Relaxed crystal structures

Ca3PbTe4 (Pm-3m), relaxed in r2SCAN+rVV10:
{"group": "Pm-3m", "cell": {"a": 6.397}, "sites": [["Pb", "1a", 0, 0, 0], ["Ca", "3c", 0, 0.5, 0.5], ["Te", "1b", 0.5, 0.5, 0.5], ["Te", "3d", 0.5, 0, 0]]}

PbAl2Te4 (I422), relaxed in r2SCAN+rVV10:
{"group": "I422", "cell": {"a": 8.187, "c": 6.687}, "sites": [["Pb", "2a", 0, 0, 0], ["Al", "4c", 0, 0.5, 0], ["Te", "8j", 0.1755, 0.6755, 0.25]]}

Ca4PbTe5 (R-3m), relaxed in r2SCAN+rVV10:
{"group": "R-3m", "cell": {"a": 4.506, "c": 55.446}, "sites": [["Pb", "3a", 0, 0, 0], ["Ca", "6c", 0, 0, 0.1996], ["Ca", "6c", 0, 0, 0.4013], ["Te", "6c", 0, 0, 0.1008], ["Te", "6c", 0, 0, 0.2983], ["Te", "3b", 0, 0, 0.5]]}

Li4PbTe3 (R-3m), relaxed in r2SCAN+rVV10:
{"group": "R-3m", "cell": {"a": 4.597, "c": 33.841}, "sites": [["Pb", "3a", 0, 0, 0], ["Li", "6c", 0, 0, 0.4169], ["Li", "6c", 0, 0, 0.1939], ["Te", "6c", 0, 0, 0.2768], ["Te", "3b", 0, 0, 0.5]]}

SrCa2PbTe4 (P4/mmm), relaxed in r2SCAN+rVV10:
{"group": "P4/mmm", "cell": {"a": 6.476, "c": 6.482}, "sites": [["Pb", "1a", 0, 0, 0], ["Sr", "1c", 0.5, 0.5, 0], ["Ca", "2e", 0, 0.5, 0.5], ["Te", "2f", 0, 0.5, 0], ["Te", "1b", 0, 0, 0.5], ["Te", "1d", 0.5, 0.5, 0.5]]}

Li2PbSiTe4 (I-42m), relaxed in r2SCAN+rVV10:
{"group": "I-42m", "cell": {"a": 7.403, "c": 8.451}, "sites": [["Pb", "2a", 0, 0, 0], ["Si", "2b", 0, 0, 0.5], ["Li", "4d", 0, 0.5, 0.25], ["Te", "8i", 0.3015, 0.3015, 0.167]]}

Li3Pb2Lu3Te8 (R-3m), relaxed in r2SCAN+rVV10:
{"group": "R-3m", "cell": {"a": 8.729, "c": 21.672}, "sites": [["Pb", "3a", 0, 0, 0], ["Pb", "3b", 0, 0, 0.5], ["Lu", "9e", 0.5, 0, 0], ["Li", "9d", 0.5, 0, 0.5], ["Te", "6c", 0, 0, 0.253], ["Te", "18h", 0.4977, 0.5023, 0.2524]]}

Li3Pb2Lu3Te8 (P2/m), relaxed in r2SCAN+rVV10:
{"group": "P2/m", "cell": {"a": 8.912, "b": 4.363, "c": 12.273, "beta": 89.74}, "sites": [["Pb", "1a", 0, 0, 0], ["Pb", "1d", 0.5, 0, 0], ["Li", "1c", 0, 0, 0.5], ["Lu", "1g", 0.5, 0, 0.5], ["Li", "2n", 0.2262, 0.5, 0.258], ["Lu", "2n", 0.7554, 0.5, 0.2577], ["Te", "2n", 0.2502, 0.5, 0.9918], ["Te", "2m", 0.9924, 0, 0.2618], ["Te", "2m", 0.5115, 0, 0.2571], ["Te", "2n", 0.2609, 0.5, 0.4964]]}

Li3Pb2Lu3Te8 (R-3m), relaxed in r2SCAN+rVV10:
{"group": "R-3m", "cell": {"a": 4.336, "c": 89.779}, "sites": [["Li", "3a", 0, 0, 0], ["Lu", "3b", 0, 0, 0.5], ["Pb", "6c", 0, 0, 0.2947], ["Lu", "6c", 0, 0, 0.4176], ["Li", "6c", 0, 0, 0.2016], ["Te", "6c", 0, 0, 0.352], ["Te", "6c", 0, 0, 0.0649], ["Te", "6c", 0, 0, 0.2307], ["Te", "6c", 0, 0, 0.1474]]}
